Relaxed structures: Cd3F2Br4

Biaxial strain was applied to Cd3F2Br4 in the (001) plane. Positive strain is tensile. Indices refer to the conventional cell of the ordered crystal (I4/mmm). The atoms and the rest of the lattice relaxed, so that the only stress is the imposed one.

Cd3F2Br4 (I4/mmm), +0.8% biaxial strain in the (001) plane, relaxed in PBEsol:
{"group": "I4/mmm", "cell": {"a": 7.984, "c": 8.46}, "sites": [["Br", "8h", 0.2344, 0.2344, 0.5], ["Cd", "2b", 0, 0, 0.5], ["Cd", "4c", 0, 0.5, 0], ["F", "4d", 0, 0.5, 0.25]]}

Cd3F2Br4 (I4/mmm), +1.6% biaxial strain in the (001) plane, relaxed in PBEsol:
{"group": "I4/mmm", "cell": {"a": 8.047, "c": 8.444}, "sites": [["Br", "8h", 0.2328, 0.2328, 0.5], ["Cd", "2b", 0, 0, 0.5], ["Cd", "4c", 0, 0.5, 0], ["F", "4d", 0, 0.5, 0.25]]}

Cd3F2Br4 (I4/mmm), +2.4% biaxial strain in the (001) plane, relaxed in PBEsol:
{"group": "I4/mmm", "cell": {"a": 8.111, "c": 8.428}, "sites": [["Br", "8h", 0.2312, 0.2312, 0.5], ["Cd", "2b", 0, 0, 0.5], ["Cd", "4c", 0, 0.5, 0], ["F", "4d", 0, 0.5, 0.25]]}

Cd3F2Br4 (I4/mmm), +2.4% biaxial strain in the (001) plane, other dimensions held, relaxed in PBEsol:
{"group": "I4/mmm", "cell": {"a": 8.111, "c": 8.476}, "sites": [["Br", "8h", 0.2312, 0.2312, 0.5], ["Cd", "2b", 0, 0, 0.5], ["Cd", "4c", 0, 0.5, 0], ["F", "4d", 0, 0.5, 0.25]]}
